Relaxed structures: Si0.96875Ge0.03125/Si0.25Ge0.75 on Si0.75Ge0.25(001)

Each layer is strained to the substrate's lattice, and an alloy is one quasirandom cell.

A superlattice of the two layers (Ge39Si57), relaxed in r2SCAN:
96
Lattice="7.7584 0 0 0 7.7584 0 0 0 33.1972" pbc="T T T"
Si 3.886 0.019 0.689
Si 3.884 3.858 0.692
Si 7.754 3.881 0.71
Si 7.752 7.757 0.709
Si 5.813 0.005 2.047
Si 1.943 3.88 2.038
Si 5.815 3.874 2.049
Si 1.945 7.757 2.028
Si 1.94 1.933 3.376
Si 5.818 1.939 3.395
Si 1.943 5.824 3.378
Si 5.816 5.819 3.387
Si 0.006 1.936 4.729
Si 3.873 1.936 4.73
Si 0.004 5.822 4.725
Si 3.875 5.823 4.73
Si 3.878 0 6.082
Si 0.025 3.88 6.059
Si 3.854 3.879 6.061
Si 0.002 7.757 6.08
Si 1.939 0 7.428
Si 5.819 0 7.428
Si 1.939 3.88 7.427
Ge 5.819 3.879 7.427
Si 1.94 1.939 8.774
Si 5.819 1.916 8.796
Si 1.94 5.82 8.774
Si 5.819 5.843 8.796
Si 0.005 1.936 10.128
Si 3.875 1.936 10.128
Si 0.005 5.823 10.128
Si 3.874 5.823 10.128
Si 0.006 0 11.476
Si 3.873 0 11.476
Si 0.001 3.88 11.468
Si 3.879 3.88 11.469
Si 1.94 0.002 12.826
Si 5.819 0.001 12.812
Si 1.939 3.878 12.818
Si 5.82 3.879 12.813
Si 1.94 1.941 14.171
Si 5.818 1.939 14.155
Si 1.936 5.818 14.164
Si 5.823 5.82 14.156
Si 3.887 1.94 15.503
Si 7.751 1.937 15.5
Si 3.882 5.819 15.495
Si 7.756 5.822 15.505
Ge 7.751 0.005 16.899
Ge 3.886 3.883 16.887
Ge 7.753 3.876 16.885
Ge 3.888 7.755 16.89
Ge 1.944 0.01 18.333
Ge 1.937 3.871 18.322
Ge 5.822 3.9 18.346
Ge 5.816 7.739 18.365
Ge 1.933 5.815 19.748
Ge 1.962 1.946 19.786
Ge 5.797 1.951 19.786
Si 5.825 5.809 19.757
Ge 7.757 1.944 21.223
Si 3.881 1.971 21.19
Ge 3.901 5.786 21.154
Ge 7.735 5.813 21.182
Ge 3.887 0.016 22.546
Si 0.016 3.894 22.6
Si 3.862 3.864 22.571
Si 7.749 7.743 22.579
Si 1.946 3.886 23.937
Ge 5.81 3.907 23.965
Ge 5.836 7.727 23.988
Ge 1.921 7.752 23.958
Ge 5.822 1.943 25.384
Ge 1.936 1.971 25.359
Ge 1.967 5.786 25.378
Si 5.794 5.812 25.401
Ge 0.001 1.949 26.814
Ge 3.878 1.944 26.807
Si 3.901 5.813 26.777
Ge 7.736 5.809 26.784
Ge 3.888 3.916 28.213
Ge 7.75 3.885 28.249
Ge 3.883 7.721 28.202
Ge 7.755 7.752 28.234
Ge 1.949 3.885 29.657
Ge 5.81 3.907 29.688
Ge 5.809 7.732 29.678
Ge 1.95 7.753 29.655
Ge 1.975 1.939 31.099
Ge 5.784 1.938 31.104
Ge 1.94 5.82 31.094
Si 5.817 5.821 31.092
Ge 0 1.939 32.519
Si 3.88 1.94 32.529
Ge 3.907 5.817 32.51
Ge 7.729 5.82 32.511
